Relaxed surfaces of In3Mg5 (Cmmm)

Miller indices refer to the conventional cell with roughly a = 9.1 Å, b = 8.8 Å, c = 4.5 Å. A slab's termination, or an adsorbate's site, needn't be the most stable one. Unless it was free, the lattice is the bulk crystal's, which may come from another functional.

A (221) slab (12 In and 20 Mg atoms), relaxed in r2SCAN+rVV10:
32
Lattice="6.296 0 0 0.2578 10.9787 0 0 0 22.264" pbc="T T F"
Mg 3.002 1.893 7.184
Mg 6.154 1.887 7.211
Mg 1.399 4.675 7.196
Mg 3.117 7.386 7.226
In 6.257 7.357 7.21
In 1.723 10.186 7.163
In 4.533 4.565 7.329
Mg 4.859 10.07 7.266
In 1.505 2.885 9.744
Mg 2.944 0.079 9.83
In 6.105 0.072 9.823
Mg 3.019 5.568 9.841
Mg 1.459 8.347 9.774
Mg 4.602 2.769 9.894
Mg 6.161 5.557 9.856
In 4.572 8.241 9.902
Mg 1.178 1.083 12.37
Mg 2.837 3.773 12.434
In 5.972 3.78 12.441
In 1.466 6.589 12.362
Mg 3.02 9.263 12.423
Mg 6.173 9.273 12.408
In 4.275 0.967 12.52
Mg 4.579 6.484 12.49
In 1.505 10.266 14.935
Mg 1.18 4.761 14.998
Mg 2.922 7.444 15.038
Mg 2.778 1.959 15.08
Mg 5.922 1.965 15.053
In 4.315 4.645 15.101
In 6.078 7.473 15.054
Mg 4.64 10.156 15.068

A (110) slab (18 In and 30 Mg atoms), relaxed in r2SCAN+rVV10:
48
Lattice="6.296 0 0 0 8.9976 0 0 0 33.2122" pbc="T T F"
In 0.062 0 7.222
Mg 3.197 0 7.273
Mg 4.882 2.225 8.701
Mg 4.882 6.772 8.701
In 1.726 2.172 8.806
In 1.726 6.826 8.806
Mg 0.168 4.499 10.135
Mg 3.292 4.499 10.148
Mg 0.138 0 10.412
Mg 3.301 0 10.384
In 4.812 2.275 11.8
In 4.812 6.723 11.8
Mg 1.715 2.264 11.94
Mg 1.715 6.734 11.94
In 0.228 4.499 13.391
Mg 3.386 4.499 13.423
In 0.281 0 13.514
Mg 3.435 0 13.486
Mg 5.119 2.256 14.957
Mg 5.119 6.742 14.957
In 2.015 2.244 15.136
In 2.015 6.754 15.136
Mg 0.385 0 16.649
Mg 3.541 0 16.619
Mg 0.389 4.499 16.563
Mg 3.529 4.499 16.593
In 5.054 2.255 18.076
In 5.054 6.743 18.076
Mg 1.95 2.243 18.256
Mg 1.95 6.755 18.256
In 0.493 4.499 19.699
Mg 3.634 4.499 19.726
In 0.545 0 19.821
Mg 3.684 0 19.789
Mg 5.354 2.235 21.272
Mg 5.354 6.763 21.272
In 2.257 2.224 21.413
In 2.257 6.774 21.413
Mg 0.636 4.499 22.8
Mg 3.769 4.499 22.828
Mg 0.605 0 23.077
Mg 3.777 0 23.064
In 5.343 2.327 24.406
In 5.343 6.671 24.406
Mg 2.187 2.274 24.512
Mg 2.187 6.724 24.512
Mg 3.873 4.499 25.939
In 0.712 4.499 25.991

A (100) slab (9 In and 15 Mg atoms), relaxed in r2SCAN+rVV10 with the first 8 atoms held:
24
Lattice="4.4988 0 0 0 8.7197 0 0 0 25.8634" pbc="T T F"
In 2.249 4.36 11.712
Mg 0 2.18 11.88
Mg 0 6.54 11.88
In 2.249 0 12.048
Mg 0 0 14.151
Mg 2.249 2.288 14.151
In 0 4.36 14.151
Mg 2.249 6.432 14.151
In 2.249 0 7.174
Mg 0 2.177 7.262
Mg 0 6.543 7.262
In 2.249 4.36 7.486
In 0 0 9.573
Mg 2.249 2.067 9.591
Mg 0 4.36 9.576
Mg 2.249 6.652 9.591
In 2.249 0 16.226
Mg 0 2.215 16.435
Mg 0 6.504 16.435
In 2.249 4.36 16.678
In 0 0 18.645
Mg 2.249 1.984 18.688
Mg 2.249 6.736 18.688
Mg 0 4.36 18.777

A (111) slab (9 In and 15 Mg atoms), relaxed in r2SCAN+rVV10 with the first 8 atoms held:
24
Lattice="6.296 0 0 0.2578 7.7339 0 0 0 24.4708" pbc="T T F"
Mg 3.148 5.234 10.829
In 6.296 5.234 10.829
In 1.502 0.182 11.677
Mg 4.603 0.024 11.789
Mg 3.019 2.676 12.659
Mg 6.167 2.676 12.659
Mg 1.435 5.327 13.529
In 4.536 5.169 13.641
In 6.241 2.646 7.139
Mg 3.095 2.751 7.251
Mg 4.822 5.182 8.09
In 1.636 5.302 8.054
Mg 6.157 0.08 8.846
Mg 2.972 0.045 8.912
Mg 1.419 2.695 9.889
In 4.563 2.523 9.965
In 5.971 0.111 14.431
Mg 2.85 0.145 14.479
In 1.492 2.847 15.415
Mg 4.621 2.598 15.643
Mg 6.175 5.3 16.343
Mg 3.026 5.302 16.371
Mg 1.119 0.309 17.102
In 4.318 0.023 17.251
